Relaxed structures from a DFT study of Ru(EtCp)2 adsorbed on bare Ge(100), with buckled dimers (p(2×2))

They can include metastable forms and reference structures, such as a clean host or a free molecule. Learned potentials proposed many of the starting structures, and made any amorphous part.

A slab (C14Ge56H34Ru), relaxed in r2SCAN+rVV10 with the first 32 atoms held:
105
Lattice="11.3135 0 0 0 11.3135 0 0 0 34" pbc="T T F"
H 3.683 0.842 5.007
H 9.322 0.855 5
H 4.815 1.974 5.007
H 10.459 1.992 5
H 0.855 3.665 5
H 6.498 3.683 5.007
H 1.992 4.802 5
H 7.63 4.815 5.007
H 3.665 6.511 5
H 9.34 6.498 5.007
H 4.802 7.649 5
H 10.472 7.63 5.007
H 0.842 9.34 5.007
H 6.511 9.322 5
H 1.974 10.472 5.007
H 7.649 10.459 5
Ge 2.828 0 5.938
Ge 8.485 0 5.938
Ge 0 2.828 5.938
Ge 5.657 2.828 5.938
Ge 2.828 5.657 5.938
Ge 8.485 5.657 5.938
Ge 0 8.485 5.938
Ge 5.657 8.485 5.938
Ge 1.414 1.414 7.353
Ge 7.071 1.414 7.353
Ge 4.243 4.243 7.353
Ge 9.899 4.243 7.353
Ge 1.414 7.071 7.353
Ge 7.071 7.071 7.353
Ge 4.243 9.899 7.353
Ge 9.899 9.899 7.353
Ge 11.291 0.018 8.757
Ge 8.534 2.779 8.758
Ge 2.791 2.868 8.764
Ge 0.011 5.644 8.762
Ge 5.647 5.664 8.763
Ge 2.861 8.452 8.752
Ge 8.452 8.522 8.766
Ge 5.671 11.301 8.76
Ge 4.216 1.415 10.085
Ge 7.094 4.211 10.076
Ge 9.899 7.094 10.095
Ge 1.416 9.88 10.066
Ge 4.251 7.062 10.25
Ge 9.914 1.401 10.279
Ge 1.379 4.246 10.268
Ge 7.073 9.936 10.263
Ge 2.737 0.051 11.442
Ge 5.654 2.814 11.46
Ge 8.484 5.656 11.453
Ge 11.281 8.544 11.476
Ge 2.821 5.66 11.703
Ge 5.658 8.497 11.689
Ge 0.018 2.805 11.755
Ge 8.513 11.295 11.756
Ge 4.212 4.084 13.03
Ge 7.223 7.106 13.031
Ge 1.373 7.199 13.035
Ge 4.116 9.99 12.957
Ge 1.461 1.305 13.108
Ge 7.128 1.581 13.074
Ge 9.738 4.209 13.053
Ge 10.007 9.843 13.108
Ge 4.951 0.801 13.833
Ge 6.349 4.965 13.832
Ge 10.533 6.377 13.821
H 4.025 7.176 14.089
Ge 2.175 9.195 14.321
Ge 3.196 2.398 14.599
Ge 8.91 8.113 14.601
Ge 0.298 11.012 14.649
Ge 8.046 3.292 14.681
C 4.366 7.25 15.108
H 5.49 9.193 15.141
C 5.162 8.308 15.661
H 3.638 5.33 16
C 4.182 6.258 16.11
H 1.07 5.636 16.172
H 0.352 8.555 16.455
H 7.068 10.285 16.54
H 10.8 6.254 16.672
Ru 3.298 8.142 16.847
H 1.849 10.747 16.915
C 0.345 5.657 16.99
C 5.497 7.969 16.998
H 11.307 4.638 17.156
C 1.152 8.627 17.177
C 4.873 6.706 17.274
C 1.951 9.802 17.425
H 5.588 10.708 17.41
C 6.555 10.207 17.501
H 7.368 8.259 17.898
C 6.387 8.749 17.91
C 1.545 7.607 18.089
H 4.919 6.18 18.217
H 7.156 10.748 18.233
C 0.972 6.235 18.251
C 2.835 9.51 18.494
H 1.759 5.57 18.619
C 2.593 8.162 18.895
H 6.015 8.67 18.936
H 3.568 10.18 18.915
H 0.216 6.276 19.046
H 3.122 7.628 19.672

A slab (C14Ge56H34Ru), relaxed in r2SCAN+rVV10 with the first 32 atoms held:
105
Lattice="11.3135 0 0 0 11.3135 0 0 0 34" pbc="T T F"
H 3.683 0.842 5.007
H 9.322 0.855 5
H 4.815 1.974 5.007
H 10.459 1.992 5
H 0.855 3.665 5
H 6.498 3.683 5.007
H 1.992 4.802 5
H 7.63 4.815 5.007
H 3.665 6.511 5
H 9.34 6.498 5.007
H 4.802 7.649 5
H 10.472 7.63 5.007
H 0.842 9.34 5.007
H 6.511 9.322 5
H 1.974 10.472 5.007
H 7.649 10.459 5
Ge 2.828 0 5.938
Ge 8.485 0 5.938
Ge 0 2.828 5.938
Ge 5.657 2.828 5.938
Ge 2.828 5.657 5.938
Ge 8.485 5.657 5.938
Ge 0 8.485 5.938
Ge 5.657 8.485 5.938
Ge 1.414 1.414 7.353
Ge 7.071 1.414 7.353
Ge 4.243 4.243 7.353
Ge 9.899 4.243 7.353
Ge 1.414 7.071 7.353
Ge 7.071 7.071 7.353
Ge 4.243 9.899 7.353
Ge 9.899 9.899 7.353
Ge 11.308 0.015 8.763
Ge 8.533 2.786 8.756
Ge 2.778 2.88 8.764
Ge 0.01 5.649 8.764
Ge 5.648 5.66 8.765
Ge 2.865 8.441 8.756
Ge 8.445 8.526 8.758
Ge 5.666 11.303 8.753
Ge 4.224 1.437 10.066
Ge 7.115 4.231 10.083
Ge 9.887 7.102 10.085
Ge 1.435 9.88 10.081
Ge 9.937 1.417 10.266
Ge 1.387 4.267 10.283
Ge 4.237 7.033 10.256
Ge 7.051 9.92 10.251
Ge 5.675 2.818 11.441
Ge 2.841 -0.001 11.456
Ge 8.529 5.643 11.471
Ge 0.024 8.478 11.471
Ge 8.508 0.003 11.689
Ge 5.646 8.461 11.673
Ge 11.304 2.857 11.77
Ge 2.799 5.666 11.761
Ge 7.137 1.561 13.026
Ge 4.213 4.044 13.032
Ge 7.193 7.07 12.99
Ge 9.852 9.737 13.03
Ge 4.1 9.83 13.023
Ge 1.566 1.415 13.054
Ge 9.773 4.313 13.12
Ge 1.356 7.229 13.098
Ge 5.027 0.625 13.767
Ge 6.344 4.939 13.805
Ge 0.677 10.594 13.832
Ge 10.662 6.344 14.315
H 1.549 4.766 14.493
Ge 3.357 2.266 14.617
Ge 8.033 3.278 14.633
Ge 8.752 8.137 14.602
Ge 2.391 8.932 14.633
H 10.813 3.333 15.544
C 1.41 4.529 15.536
H 3.534 6.314 15.615
H 4.346 4.821 16.049
C 0.332 3.755 16.086
H 10.889 8.496 16.215
C 3.628 5.571 16.413
C 2.321 4.87 16.577
H 8.904 6.838 17.001
Ru 0.341 5.734 17.079
C 10.915 7.828 17.062
C 0.584 3.599 17.471
H 5.116 6.734 17.453
C 9.858 6.951 17.491
C 4.179 6.219 17.674
C 1.799 4.287 17.774
H 8.859 4.044 17.897
H 1.604 8.257 17.92
C 0.67 7.722 17.983
H 3.481 6.954 18.076
H 11.273 3.067 18.173
H 7.659 5.259 18.309
H 4.384 5.478 18.45
C 8.41 4.588 18.73
C 10.268 6.306 18.689
H 2.248 4.367 18.752
C 0.279 6.777 18.98
H 7.891 3.873 19.369
C 9.462 5.358 19.519
H 0.883 6.454 19.815
H 10.142 4.666 20.026
H 8.975 5.935 20.315

A slab (C14Ge56H34Ru), relaxed in r2SCAN+rVV10 with the first 32 atoms held:
105
Lattice="11.3135 0 0 0 11.3135 0 0 0 34" pbc="T T F"
H 3.683 0.842 5.007
H 9.322 0.855 5
H 4.815 1.974 5.007
H 10.459 1.992 5
H 0.855 3.665 5
H 6.498 3.683 5.007
H 1.992 4.802 5
H 7.63 4.815 5.007
H 3.665 6.511 5
H 9.34 6.498 5.007
H 4.802 7.649 5
H 10.472 7.63 5.007
H 0.842 9.34 5.007
H 6.511 9.322 5
H 1.974 10.472 5.007
H 7.649 10.459 5
Ge 2.828 0 5.938
Ge 8.485 0 5.938
Ge 0 2.828 5.938
Ge 5.657 2.828 5.938
Ge 2.828 5.657 5.938
Ge 8.485 5.657 5.938
Ge 0 8.485 5.938
Ge 5.657 8.485 5.938
Ge 1.414 1.414 7.353
Ge 7.071 1.414 7.353
Ge 4.243 4.243 7.353
Ge 9.899 4.243 7.353
Ge 1.414 7.071 7.353
Ge 7.071 7.071 7.353
Ge 4.243 9.899 7.353
Ge 9.899 9.899 7.353
Ge 11.307 0.008 8.76
Ge 8.53 2.786 8.761
Ge 2.783 2.878 8.76
Ge 0.006 5.651 8.762
Ge 5.642 5.664 8.758
Ge 2.869 8.44 8.763
Ge 8.444 8.529 8.76
Ge 5.668 11.302 8.756
Ge 4.222 1.434 10.068
Ge 7.089 4.225 10.076
Ge 9.877 7.097 10.088
Ge 1.429 9.873 10.086
Ge 9.928 1.395 10.26
Ge 1.393 4.271 10.267
Ge 4.255 7.041 10.265
Ge 7.05 9.919 10.26
Ge 2.833 0.003 11.453
Ge 5.663 2.815 11.454
Ge 8.483 5.65 11.459
Ge 0.015 8.47 11.482
Ge 0.002 2.836 11.723
Ge 2.819 5.659 11.745
Ge 5.661 8.469 11.707
Ge 8.504 11.303 11.711
Ge 1.571 1.438 13.046
Ge 7.13 1.562 13.043
Ge 4.223 4.069 13.044
Ge 9.747 4.249 13.024
Ge 4.094 9.854 13.032
Ge 7.229 7.105 13.059
Ge 1.421 7.229 13.083
Ge 9.861 9.728 13.062
Ge 5.005 0.656 13.806
Ge 6.358 4.959 13.819
Ge 0.686 10.617 13.818
Ge 10.654 6.308 14.042
Ge 3.325 2.324 14.631
Ge 8.054 3.284 14.628
Ge 8.888 8.07 14.705
Ge 2.385 8.958 14.656
H 1.279 4.15 15.227
H 3.699 6.299 15.396
C 1.043 4.956 15.908
H 11.045 2.229 16.037
H 10.102 4.833 16.123
H 10.949 0.469 16.193
H 3.781 4.754 16.221
C 11.014 5.407 16.259
C 3.469 5.796 16.346
C 1.987 5.825 16.539
C 10.969 1.408 16.754
H 1.766 1.372 17.184
C 11.169 6.499 17.194
H 10.005 1.498 17.259
H 5.331 6.36 17.286
C 1.244 6.767 17.323
C 4.259 6.458 17.465
H 4.034 7.524 17.531
H 10.361 7.053 17.645
C 0.822 1.428 17.733
H 1.676 7.556 17.919
Ru 0.813 4.733 18.032
H 0.779 0.533 18.367
H 4.028 5.997 18.428
C 0.859 2.628 18.626
H 3.047 3.045 18.803
H 10.014 3.022 19.099
C 2.037 3.292 19.096
C 11.053 3.274 19.252
C 1.648 4.335 19.994
C 0.223 4.316 20.095
H 2.311 5.011 20.511
H 10.933 4.981 20.692

A slab (C14Ge56H34Ru), relaxed in r2SCAN+rVV10 with the first 32 atoms held:
105
Lattice="11.3135 0 0 0 11.3135 0 0 0 34" pbc="T T F"
H 3.683 0.842 5.007
H 9.322 0.855 5
H 4.815 1.974 5.007
H 10.459 1.992 5
H 0.855 3.665 5
H 6.498 3.683 5.007
H 1.992 4.802 5
H 7.63 4.815 5.007
H 3.665 6.511 5
H 9.34 6.498 5.007
H 4.802 7.649 5
H 10.472 7.63 5.007
H 0.842 9.34 5.007
H 6.511 9.322 5
H 1.974 10.472 5.007
H 7.649 10.459 5
Ge 2.828 0 5.938
Ge 8.485 0 5.938
Ge 0 2.828 5.938
Ge 5.657 2.828 5.938
Ge 2.828 5.657 5.938
Ge 8.485 5.657 5.938
Ge 0 8.485 5.938
Ge 5.657 8.485 5.938
Ge 1.414 1.414 7.353
Ge 7.071 1.414 7.353
Ge 4.243 4.243 7.353
Ge 9.899 4.243 7.353
Ge 1.414 7.071 7.353
Ge 7.071 7.071 7.353
Ge 4.243 9.899 7.353
Ge 9.899 9.899 7.353
Ge 11.303 0.009 8.758
Ge 8.525 2.788 8.757
Ge 2.789 2.876 8.757
Ge 0.011 5.655 8.76
Ge 5.644 5.669 8.764
Ge 2.876 8.437 8.765
Ge 8.438 8.527 8.757
Ge 5.661 11.3 8.761
Ge 4.223 1.438 10.077
Ge 7.089 4.22 10.08
Ge 9.868 7.088 10.079
Ge 1.432 9.875 10.078
Ge 9.917 1.396 10.254
Ge 1.416 4.286 10.257
Ge 4.267 7.053 10.282
Ge 7.033 9.9 10.262
Ge 2.817 0.01 11.455
Ge 5.635 2.845 11.458
Ge 8.46 5.674 11.458
Ge 11.29 8.496 11.462
Ge 8.456 0 11.688
Ge 0.003 2.862 11.678
Ge 2.85 5.658 11.76
Ge 5.669 8.462 11.767
Ge 1.552 1.491 13.018
Ge 7.098 1.573 13.019
Ge 9.76 4.237 13.006
Ge 9.814 9.755 13.038
Ge 4.302 4.099 13.077
Ge 7.223 7.001 13.096
Ge 1.432 7.258 13.061
Ge 4.075 9.896 13.06
Ge 4.964 0.718 13.829
Ge 10.612 6.367 13.833
Ge 0.611 10.701 13.758
H 4.708 6.952 14.211
Ge 6.309 4.982 14.286
Ge 3.267 2.399 14.616
Ge 8.186 3.157 14.612
Ge 2.266 9.062 14.623
Ge 8.913 8.038 14.65
H 2.801 5.445 15.343
C 4.464 6.938 15.259
C 3.409 6.179 15.85
H 5.838 8.485 16.106
C 5.024 7.791 16.253
H 6.229 2.933 16.509
H 0.71 5.534 16.68
H 8.109 4.876 16.752
Ru 5.276 5.726 16.958
C 6.223 3.739 17.227
H 1.77 4.24 17.237
C 3.261 6.599 17.197
C 7.224 4.768 17.359
C 4.278 7.583 17.446
H 3.652 2.695 17.582
C 1.232 5.136 17.554
C 2.174 6.182 18.138
C 5.25 3.917 18.246
H 0.479 4.841 18.285
H 1.604 7.085 18.388
H 4.443 8.084 18.389
C 4.1 3.01 18.529
C 6.863 5.588 18.456
H 5.283 1.206 18.754
H 7.401 6.458 18.801
C 5.644 5.072 18.995
H 3.331 3.552 19.087
H 2.604 5.831 19.081
C 4.544 1.776 19.319
H 3.693 1.124 19.519
H 5.089 5.495 19.821
H 4.994 2.057 20.273

A slab (Ge56H16), relaxed in r2SCAN+rVV10 with the first 32 atoms held:
72
Lattice="11.3135 0 0 0 11.3135 0 0 0 27" pbc="T T F"
H 3.683 0.842 5.007
H 9.322 0.855 5
H 4.815 1.974 5.007
H 10.459 1.992 5
H 0.855 3.665 5
H 6.498 3.683 5.007
H 1.992 4.802 5
H 7.63 4.815 5.007
H 3.665 6.511 5
H 9.34 6.498 5.007
H 4.802 7.649 5
H 10.472 7.63 5.007
H 0.842 9.34 5.007
H 6.511 9.322 5
H 1.974 10.472 5.007
H 7.649 10.459 5
Ge 2.828 0 5.938
Ge 8.485 0 5.938
Ge 0 2.828 5.938
Ge 5.657 2.828 5.938
Ge 2.828 5.657 5.938
Ge 8.485 5.657 5.938
Ge 0 8.485 5.938
Ge 5.657 8.485 5.938
Ge 1.414 1.414 7.353
Ge 7.071 1.414 7.353
Ge 4.243 4.243 7.353
Ge 9.899 4.243 7.353
Ge 1.414 7.071 7.353
Ge 7.071 7.071 7.353
Ge 4.243 9.899 7.353
Ge 9.899 9.899 7.353
Ge 11.294 0.018 8.763
Ge 8.53 2.783 8.762
Ge 2.792 2.862 8.76
Ge 0.013 5.637 8.758
Ge 5.65 5.664 8.764
Ge 2.858 8.456 8.757
Ge 8.451 8.522 8.76
Ge 5.677 11.3 8.758
Ge 4.232 1.422 10.079
Ge 7.094 4.216 10.089
Ge 9.888 7.079 10.079
Ge 1.422 9.888 10.087
Ge 4.25 7.064 10.246
Ge 9.912 1.402 10.28
Ge 1.383 4.24 10.263
Ge 7.075 9.932 10.263
Ge 2.773 0.058 11.463
Ge 5.644 2.833 11.473
Ge 8.477 5.666 11.472
Ge 11.252 8.536 11.463
Ge 2.837 5.645 11.689
Ge 5.67 8.478 11.689
Ge 0.015 2.811 11.755
Ge 8.504 11.3 11.755
Ge 1.353 7.116 13.033
Ge 4.205 9.97 13.031
Ge 1.494 1.346 13.113
Ge 7.116 1.584 13.063
Ge 4.198 4.098 13.066
Ge 9.735 4.206 13.061
Ge 7.216 7.117 13.066
Ge 9.968 9.819 13.114
Ge 6.337 4.978 13.839
Ge 1.993 9.33 13.844
Ge 4.939 0.827 13.855
Ge 10.495 6.382 13.854
Ge 0.334 10.981 14.608
Ge 3.184 2.424 14.659
Ge 8.029 3.292 14.671
Ge 8.891 8.13 14.659

The free adsorbate (C14H18Ru), relaxed in r2SCAN+rVV10:
33
C14H18Ru
Ru -0.014 0.025 -0.042
C 1.476 0.277 -1.613
C 2.148 0.045 -0.369
C 3.15 0.935 0.297
C 2.929 2.421 0.044
C 1.742 -1.249 0.092
C 0.833 -1.809 -0.856
C 0.666 -0.862 -1.911
H 1.562 1.163 -2.223
H 3.132 0.733 1.372
H 4.153 0.655 -0.049
H 3.027 2.663 -1.015
H 3.66 3.021 0.588
H 1.928 2.718 0.362
H 2.08 -1.719 1.004
H 0.363 -2.778 -0.789
H 0.043 -0.985 -2.784
C -2.065 0.753 -0.162
C -2.003 -0.3 0.808
C -2.783 -1.576 0.808
C -3.105 -2.11 -0.582
C -1.103 0.13 1.836
C -0.618 1.432 1.506
C -1.212 1.817 0.266
H -2.654 0.746 -1.066
H -2.222 -2.325 1.374
H -3.718 -1.416 1.36
H -2.189 -2.257 -1.156
H -3.739 -1.417 -1.136
H -3.634 -3.062 -0.52
H -0.846 -0.44 2.717
H 0.069 2.022 2.094
H -1.052 2.748 -0.254
